Relaxed surfaces of LaBa2BO5 (I4/mcm)

Miller indices refer to the conventional cell with roughly a = 6.9 Å, c = 10.8 Å. A slab's termination, or an adsorbate's site, needn't be the most stable one. Unless it was free, the lattice is the bulk crystal's, which may come from another functional.

A (213) slab (10 B, 20 Ba, 10 La and 50 O atoms), relaxed in r2SCAN with the first 30 atoms held:
90
Lattice="7.2299 0 0 3.3608 15.2212 0 0 0 26.894" pbc="T T F"
Ba 1.038 0.821 11.435
O 3.869 13.513 11.403
O 5.588 0.768 11.649
O 3.513 2.038 11.732
O 4.368 5.827 11.712
O 8.094 12.201 11.669
Ba 2.189 7.542 11.803
B 4.123 0.686 11.987
La 5.804 8.297 11.987
O 7.738 3.08 12.571
B 4.123 5.475 13.155
La 5.804 13.085 13.155
Ba 9.419 13.84 13.339
O 3.879 0.334 13.43
O 4.733 4.123 13.41
O 2.659 5.392 13.493
O 3.513 9.181 13.474
Ba 7.209 5.34 13.707
O 7.738 7.869 13.739
Ba 8.268 10.399 13.771
O 1.007 0.183 14.048
O 4.733 6.558 14.004
O 5.588 10.346 13.984
Ba 6.058 1.898 14.139
O 3.513 11.616 14.067
La 2.443 2.653 14.323
B 4.123 10.264 14.323
O 7.738 12.658 14.907
La 2.443 7.442 15.491
B 4.123 15.053 15.491
O 7.52 8.394 7.823
O 7.236 6.004 8.045
Ba 3.932 1.705 8.06
B 8.003 7.114 8.153
O 6.933 14.427 8.241
Ba 5.794 10.191 8.491
O 3.575 11.345 8.475
O 6.47 0.33 8.595
O 1.316 1.548 8.695
O 2.082 7.08 8.684
Ba 4.627 13.827 8.653
B 7.166 1.526 8.77
La 2.135 9.599 8.812
Ba 4.811 6.358 8.98
O 6.465 2.647 9.171
O 3.775 3.997 9.25
O 7.816 11.46 9.382
Ba 1.29 4.451 9.658
La 8.358 13.855 9.786
O 4.235 8.729 10.07
B 7.534 11.111 10.82
La 5.08 3.486 11.031
O 8.262 9.796 11.065
O 6.111 10.948 11.099
O 7.03 6.666 11.172
Ba 3.565 11.062 11.335
O 6.786 14.797 11.274
Ba 5.958 8.35 15.552
O 3.879 9.928 15.81
O 4.792 13.733 15.802
O 7.661 3.668 15.948
O 9.95 14.967 15.861
Ba 4.853 4.926 15.996
Ba 7.236 14.903 15.961
O 4.392 2.371 16.189
O 8.297 9.11 16.242
O 1.443 0.949 16.375
La 2.944 12.133 16.353
O 7.479 6.043 16.452
O 2.417 4.971 16.616
B 8.211 4.75 16.786
Ba 6.767 11.771 17.364
B 8.28 9.208 17.716
La 6.32 2.537 17.765
O 4.749 7.015 17.767
Ba 2.811 2.295 18.133
O 8.908 10.432 18.113
O 6.829 9.082 18.174
O 4.358 11.993 18.184
O 8.62 13.61 18.194
O 7.963 4.425 18.278
O 1.778 7.919 18.269
La 6.878 6.773 18.524
Ba 4.071 14.428 18.482
Ba 3.946 9.554 18.601
O 4.838 3.946 18.665
B 8.091 14.771 18.706
O 6.715 14.956 18.763
O 5.578 0.649 18.949
Ba 3.066 5.736 19.029

A (111) slab (10 B, 20 Ba, 10 La and 50 O atoms), relaxed in r2SCAN with the first 32 atoms held:
90
Lattice="9.8586 0 0 -4.9293 11.6702 0 0 0 26.97" pbc="T T F"
O 2.465 1.582 11.622
O -2.465 7.435 11.584
O -1.211 5.394 12.016
O 6.141 5.394 12.016
Ba 2.465 9.26 11.955
La 0 0.315 12.368
La 4.929 0.315 12.368
B -2.465 6.15 12.368
B 2.465 6.15 12.368
O 1.211 6.906 12.72
O 3.718 6.906 12.72
Ba 7.394 3.04 12.781
O -2.465 10.718 13.114
O 2.465 4.865 13.152
O 0 2.712 13.485
O 4.929 2.712 13.485
Ba -0.777 8.547 13.485
Ba 5.706 8.547 13.485
O 7.394 0.559 13.818
O -2.465 6.376 13.856
Ba 2.465 2.384 14.189
O 1.211 10.188 14.25
O 3.718 10.188 14.25
La 0 5.109 14.602
La 4.929 5.109 14.602
B -2.465 10.944 14.602
B 2.465 10.944 14.602
O 1.211 0.03 14.954
O 3.718 0.03 14.954
Ba 2.465 7.834 15.015
O 7.394 3.842 15.348
O -2.465 9.659 15.386
Ba 2.528 5.158 8.364
La 0.143 1.994 8.497
B -2.17 8.017 8.511
O -1.179 9.008 8.546
O 0.104 4.185 8.556
O -3.511 8.329 8.622
O 7.828 0.932 8.695
O -1.665 6.74 8.656
Ba 0.609 11.092 8.842
Ba 4.171 10.064 8.868
O 4.909 5.162 9.09
O 1.995 8.54 9.185
Ba 7.466 4.479 9.314
O 2.302 2.589 9.38
O 1.176 0.465 9.881
O 3.687 0.615 9.886
La 0.19 7.541 10.072
B 7.714 1.125 10.205
B 2.455 1.304 10.181
La 5.111 6.939 10.532
Ba -2.49 10.021 10.548
O 8.752 2.159 10.584
O 6.362 1.552 10.659
O 2.479 5.92 10.846
O 3.138 11.514 10.843
Ba 4.33 3.415 10.957
O 4.905 9.348 11.141
O 0.075 9.864 11.236
Ba 0.765 3.923 11.316
Ba 9.094 1.501 15.654
O 4.854 7.23 15.734
O 0.024 7.747 15.829
Ba 5.529 2.009 16.013
O 1.792 5.581 16.127
O 2.451 11.175 16.124
O 3.496 3.872 16.311
O 1.106 3.265 16.386
Ba -2.439 7.073 16.422
La -0.181 10.155 16.438
B 7.403 4.12 16.789
B 2.145 4.299 16.765
La 4.739 9.553 16.898
O 6.172 4.809 17.084
O -1.176 4.959 17.089
O 7.556 2.835 17.59
Ba 2.392 0.945 17.656
O 2.935 8.554 17.785
O 4.95 0.262 17.88
Ba 4.32 6.002 18.128
Ba 0.759 7.03 18.102
O 2.03 4.492 18.275
O -1.418 8.766 18.348
O -3.265 10.354 18.314
O -0.104 1.239 18.414
O 6.108 8.086 18.424
La -0.143 3.43 18.473
B -2.759 9.078 18.459
Ba 7.331 0.266 18.606

A (211) slab (8 B, 16 Ba, 8 La and 40 O atoms), relaxed in r2SCAN with the first 28 atoms held:
72
Lattice="7.2299 0 0 -2.8523 11.8882 0 0 0 27.2902" pbc="T T F"
Ba 1.038 7.068 11.443
O -1.642 7.268 11.534
O 0.864 4.301 11.559
La 1.935 1.641 11.679
B 4.123 7.585 11.679
O 4.225 0.015 12.269
O 3.879 8.936 12.294
O 3.869 3.281 12.426
O 3.513 6.548 12.583
O 1.007 9.515 12.558
La 5.804 4.922 13.174
B 0.763 10.866 13.174
O -0.356 2.262 13.293
O -0.702 11.183 13.318
Ba 3.848 11.383 13.409
Ba 2.189 4.6 13.881
O 0.508 6.563 13.921
Ba -1.172 8.526 13.962
Ba 4.399 1.742 14.433
O 1.719 1.943 14.524
O 1.373 10.864 14.55
B 0.254 2.259 14.669
La 2.443 8.204 14.669
O 0.01 3.611 15.285
O 4.733 6.578 15.259
O 4.378 9.844 15.417
O 4.368 4.189 15.548
O 6.874 1.223 15.574
Ba 6.146 4.09 7.74
O 4.575 6.037 7.815
Ba 2.19 7.05 7.907
O 4.889 1.979 8.165
Ba 0.32 0.581 8.39
B 4.218 0.953 8.793
O 4.761 9.659 8.842
O 2.035 11.646 8.977
La -1.543 7.523 9.144
O 0.839 5.307 9.212
O 0.727 8.529 9.186
O 3.002 1.152 9.445
O 0.524 2.873 9.637
B 0.263 4.22 10.232
O 6.008 4.48 10.299
Ba 3.388 4.697 10.298
O 3.485 7.504 10.271
La 3.025 9.927 10.333
Ba -0.328 10.475 10.527
O 0.307 0.049 10.782
Ba 5.626 1.92 11.082
O 0.449 8.464 15.982
La -0.87 11.55 15.986
B 4.046 5.598 16.129
O 2.546 5.892 16.11
Ba -0.267 5.918 16.397
O 3.507 0.988 16.857
Ba 2.67 11.159 16.924
Ba 2.355 3.239 17.203
O 2.441 8.586 17.393
B 0.915 8.766 17.391
O 4.459 5.706 17.546
O 0.408 10.094 17.724
Ba -2.017 8.671 17.769
La 6.024 3.129 18.231
O 0.377 7.726 18.295
O -2.139 11.319 18.263
O 0.736 4.8 18.526
La 2.265 6.406 18.538
B 0.182 0.61 18.764
O 0.967 1.727 18.886
O 6.054 0.751 19.013
O 4.162 2.969 19.145
Ba 3.343 0.585 19.421

A (102) slab (10 B, 20 Ba, 10 La and 50 O atoms), relaxed in r2SCAN with the first 30 atoms held:
90
Lattice="6.9711 0 0 0 17.5008 0 0 0 26.6268" pbc="T T F"
O 6.085 3.228 11.335
O 0.886 11.979 11.335
Ba 4.679 5.443 11.928
Ba 2.292 14.193 11.928
O 4.372 8.194 12.114
O 2.599 16.945 12.114
O 0.886 1.816 12.406
O 6.085 10.567 12.406
Ba 1.193 4.568 12.592
Ba 5.778 13.318 12.592
O 2.599 6.782 13.185
O 4.372 15.533 13.185
O 3.486 3.617 13.313
La 0 7.992 13.313
B 3.486 7.992 13.313
O 3.486 12.367 13.313
La 0 16.743 13.313
B 3.486 16.743 13.313
O 4.372 0.452 13.442
O 2.599 9.202 13.442
Ba 5.778 2.666 14.035
Ba 1.193 11.417 14.035
O 6.085 5.417 14.22
O 0.886 14.168 14.22
O 4.372 7.79 14.513
O 2.599 16.541 14.513
Ba 2.292 1.791 14.699
Ba 4.679 10.541 14.699
O 0.886 4.005 15.292
O 6.085 12.756 15.292
O 4.025 4.5 7.547
O 2.946 13.251 7.547
B 3.547 5.627 8.2
B 3.424 14.377 8.2
O 2.158 5.753 8.276
O 4.813 14.504 8.276
La 2.137 3.355 8.589
La 4.834 12.105 8.589
Ba 5.509 2.991 8.86
O 4.366 6.439 8.942
Ba 1.462 11.742 8.86
O 2.605 15.19 8.942
O 3.524 1.427 9.182
O 3.447 10.178 9.182
Ba 5.769 8.298 9.754
Ba 1.202 17.049 9.754
O 0.773 2.121 9.962
O 6.198 10.871 9.962
Ba 2.208 7.451 10.256
Ba 4.763 16.201 10.256
O 3.065 3.943 10.46
O 3.907 12.694 10.46
O 6.048 0.81 11.076
O 0.923 9.561 11.076
B 6.925 1.975 11.23
B 0.047 10.725 11.23
O 0.035 6.672 11.374
O 6.936 15.422 11.374
La 3.463 1.819 11.502
La 3.508 10.57 11.502
La 3.508 5.414 15.125
La 3.463 14.165 15.125
O 6.936 0.562 15.253
O 0.035 9.313 15.253
B 0.047 5.259 15.397
B 6.925 14.01 15.397
O 0.923 6.423 15.551
O 6.048 15.174 15.551
O 3.907 3.291 16.167
O 3.065 12.041 16.167
Ba 2.208 8.533 16.37
Ba 4.763 17.284 16.37
O 6.198 5.113 16.664
O 0.773 13.863 16.664
Ba 5.769 7.686 16.873
Ba 1.202 16.437 16.873
O 3.447 5.806 17.445
O 3.524 14.557 17.445
O 2.605 0.795 17.685
O 4.366 9.545 17.685
Ba 1.462 4.242 17.767
Ba 5.509 12.993 17.767
La 4.834 3.879 18.038
La 2.137 12.63 18.038
O 4.813 1.48 18.351
B 3.424 1.607 18.426
O 2.158 10.231 18.351
B 3.547 10.357 18.426
O 2.946 2.734 19.08
O 4.025 11.484 19.08
